Relaxed crystal structures

CsGaBi (P4/nmm), relaxed in r2SCAN+rVV10:
{"group": "P4/nmm", "origin": 2, "cell": {"a": 5.208, "c": 8.323}, "sites": [["Cs", "2c", 0.25, 0.25, 0.3328], ["Ga", "2a", 0.75, 0.25, 0], ["Bi", "2c", 0.25, 0.25, 0.8332]]}

NaLiBi (Pmmn), relaxed in r2SCAN+rVV10:
{"group": "Pmmn", "origin": 2, "cell": {"a": 3.48, "b": 4.945, "c": 8.549}, "sites": [["Na", "2a", 0.25, 0.25, 0.1181], ["Li", "2b", 0.25, 0.75, 0.5412], ["Bi", "2a", 0.25, 0.25, 0.7354]]}

NaLiBi (P-62m), relaxed in r2SCAN+rVV10:
{"group": "P-62m", "cell": {"a": 8.575, "c": 3.474}, "sites": [["Na", "3g", 0.6274, 0, 0.5], ["Li", "3f", 0.2906, 0, 0], ["Bi", "1b", 0, 0, 0.5], ["Bi", "2c", "1/3", "2/3", 0]]}

NaMgBi (P-62m), relaxed in r2SCAN+rVV10:
{"group": "P-62m", "cell": {"a": 7.714, "c": 4.751}, "sites": [["Na", "3g", 0.5762, 0, 0.5], ["Mg", "3f", 0.2622, 0, 0], ["Bi", "1b", 0, 0, 0.5], ["Bi", "2c", "1/3", "2/3", 0]]}
